Relaxed surfaces of TiO2 (P42/mnm)

Miller indices refer to the conventional cell with roughly a = 4.6 Å, c = 3.0 Å. A slab's termination, or an adsorbate's site, needn't be the most stable one. Unless it was free, the lattice is the bulk crystal's, which may come from another functional.

A (110) slab (12 O and 6 Ti atoms), relaxed in r2SCAN:
18
Lattice="2.9536 0 0 0 6.5008 0 0 0 23.7413" pbc="T T F"
O 0 0 7.411
Ti 1.477 0 8.487
O 1.477 2.043 8.458
O 1.477 4.457 8.458
Ti 0 3.25 8.75
O 0 0 9.942
O 0 3.25 10.586
Ti 0 0 11.871
O 1.477 1.331 11.871
Ti 1.477 3.25 11.871
O 1.477 5.17 11.871
O 0 3.25 13.156
O 0 0 13.799
Ti 0 3.25 14.992
Ti 1.477 0 15.254
O 1.477 2.043 15.284
O 1.477 4.457 15.284
O 0 0 16.33

A (110) slab with OH added as an adsorbate (1 H, 25 O and 12 Ti atoms, net moment 1 μB), relaxed in r2SCAN with the first 22 atoms held:
38
Lattice="5.9073 0 0 0 6.5008 0 0 0 23.7413" pbc="T T F"
O 0 0 6.161
O 2.954 0 6.161
Ti 1.477 0 7.237
Ti 4.43 0 7.237
O 1.477 2.043 7.208
O 4.43 2.043 7.208
O 1.477 4.457 7.208
O 4.43 4.457 7.208
Ti 0 3.25 7.5
Ti 2.954 3.25 7.5
O 0 0 8.692
O 2.954 0 8.692
O 0 3.25 9.336
O 2.954 3.25 9.336
Ti 0 0 10.621
Ti 2.954 0 10.621
O 1.477 1.331 10.621
O 4.43 1.331 10.621
Ti 1.477 3.25 10.621
Ti 4.43 3.25 10.621
O 1.477 5.17 10.621
O 4.43 5.17 10.621
O 0 3.247 11.823
O 2.954 3.228 11.861
O 0.001 0.035 12.541
O 2.954 0.036 12.538
Ti 2.954 3.262 13.681
O 1.52 4.506 13.904
O 4.387 4.505 13.905
Ti 1.477 0.019 14.016
Ti 4.424 0.019 14.016
O 1.5 2.027 14.005
O 4.406 2.026 14.004
Ti 0.001 3.279 14.208
O 2.954 6.486 15.092
O 5.907 6.45 15.094
O 0.002 3.483 15.978
H 5.898 4.354 16.396

A (110) slab with OH added as an adsorbate (1 H, 25 O and 12 Ti atoms, net moment 1 μB), relaxed in r2SCAN with the first 22 atoms held:
38
Lattice="5.9073 0 0 0 6.5008 0 0 0 23.7413" pbc="T T F"
O 0 0 6.161
O 2.954 0 6.161
Ti 1.477 0 7.237
Ti 4.43 0 7.237
O 1.477 2.043 7.208
O 4.43 2.043 7.208
O 1.477 4.457 7.208
O 4.43 4.457 7.208
Ti 0 3.25 7.5
Ti 2.954 3.25 7.5
O 0 0 8.692
O 2.954 0 8.692
O 0 3.25 9.336
O 2.954 3.25 9.336
Ti 0 0 10.621
Ti 2.954 0 10.621
O 1.477 1.331 10.621
O 4.43 1.331 10.621
Ti 1.477 3.25 10.621
Ti 4.43 3.25 10.621
O 1.477 5.17 10.621
O 4.43 5.17 10.621
O 2.949 3.243 11.907
O 5.906 3.28 11.894
O 0.007 6.485 12.561
O 2.965 6.472 12.562
Ti 5.906 3.307 13.707
O 1.415 2.004 13.911
O 4.483 2.038 13.933
Ti 2.994 3.258 13.858
Ti 4.418 0.038 13.99
O 1.47 4.474 14.001
Ti 1.443 6.453 13.972
O 4.425 4.479 14.059
O 5.901 0.007 15.076
O 2.941 0.108 15.091
O 2.499 2.657 15.709
H 2.732 1.691 15.791

A (110) slab (24 O and 12 Ti atoms), relaxed in r2SCAN with the first 22 atoms held:
36
Lattice="5.9073 0 0 0 6.5008 0 0 0 23.7413" pbc="T T F"
O 0 0 6.161
O 2.954 0 6.161
Ti 1.477 0 7.237
Ti 4.43 0 7.237
O 1.477 2.043 7.208
O 4.43 2.043 7.208
O 1.477 4.457 7.208
O 4.43 4.457 7.208
Ti 0 3.25 7.5
Ti 2.954 3.25 7.5
O 0 0 8.692
O 2.954 0 8.692
O 0 3.25 9.336
O 2.954 3.25 9.336
Ti 0 0 10.621
Ti 2.954 0 10.621
O 1.477 1.331 10.621
O 4.43 1.331 10.621
Ti 1.477 3.25 10.621
Ti 4.43 3.25 10.621
O 1.477 5.17 10.621
O 4.43 5.17 10.621
O 2.953 3.25 11.905
O 0 3.251 11.905
O 0.001 0.001 12.55
O 2.954 0.001 12.55
Ti 0 3.254 13.742
Ti 2.953 3.252 13.742
Ti 1.474 0.004 14.006
Ti 4.427 0.004 14.006
O 1.476 2.045 14.036
O 4.431 2.045 14.036
O 1.477 4.458 14.033
O 4.429 4.459 14.033
O 2.952 0.001 15.081
O 5.906 6.5 15.081

A (110) slab with OH added as an adsorbate (1 H, 25 O and 12 Ti atoms, net moment 1 μB), relaxed in HSE06+D4 with the first 22 atoms held:
38
Lattice="5.9073 0 0 0 6.5008 0 0 0 23.7413" pbc="T T F"
O 0 0 6.161
O 2.954 0 6.161
Ti 1.477 0 7.237
Ti 4.43 0 7.237
O 1.477 2.043 7.208
O 4.43 2.043 7.208
O 1.477 4.457 7.208
O 4.43 4.457 7.208
Ti 0 3.25 7.5
Ti 2.954 3.25 7.5
O 0 0 8.692
O 2.954 0 8.692
O 0 3.25 9.336
O 2.954 3.25 9.336
Ti 0 0 10.621
Ti 2.954 0 10.621
O 1.477 1.331 10.621
O 4.43 1.331 10.621
Ti 1.477 3.25 10.621
Ti 4.43 3.25 10.621
O 1.477 5.17 10.621
O 4.43 5.17 10.621
O 0 3.251 11.795
O 2.953 3.237 11.856
O 0 0.034 12.584
O 2.955 0.023 12.636
Ti 2.952 3.267 13.653
O 1.516 4.5 13.909
O 4.389 4.5 13.91
O 1.496 2.021 13.98
O 4.409 2.022 13.982
Ti 1.546 0.022 14.095
Ti 4.356 0.021 14.094
Ti 5.906 3.275 14.197
O -0.001 6.448 15.07
O 2.953 6.495 15.207
O 0 3.438 15.957
H 0.001 4.294 16.4

A (110) slab (24 O and 12 Ti atoms), relaxed in HSE06+D4 with the first 22 atoms held:
36
Lattice="5.9073 0 0 0 6.5008 0 0 0 23.7413" pbc="T T F"
O 0 0 6.161
O 2.954 0 6.161
Ti 1.477 0 7.237
Ti 4.43 0 7.237
O 1.477 2.043 7.208
O 4.43 2.043 7.208
O 1.477 4.457 7.208
O 4.43 4.457 7.208
Ti 0 3.25 7.5
Ti 2.954 3.25 7.5
O 0 0 8.692
O 2.954 0 8.692
O 0 3.25 9.336
O 2.954 3.25 9.336
Ti 0 0 10.621
Ti 2.954 0 10.621
O 1.477 1.331 10.621
O 4.43 1.331 10.621
Ti 1.477 3.25 10.621
Ti 4.43 3.25 10.621
O 1.477 5.17 10.621
O 4.43 5.17 10.621
O 0 3.25 11.883
O 2.954 3.25 11.883
O 0 0 12.528
O 2.954 0 12.528
Ti 0 3.25 13.706
Ti 2.954 3.25 13.706
Ti 1.477 0 13.963
Ti 4.43 0 13.963
O 1.477 2.05 13.984
O 4.43 2.05 13.984
O 1.477 4.451 13.984
O 4.43 4.451 13.984
O 0 0 15.021
O 2.954 0 15.021
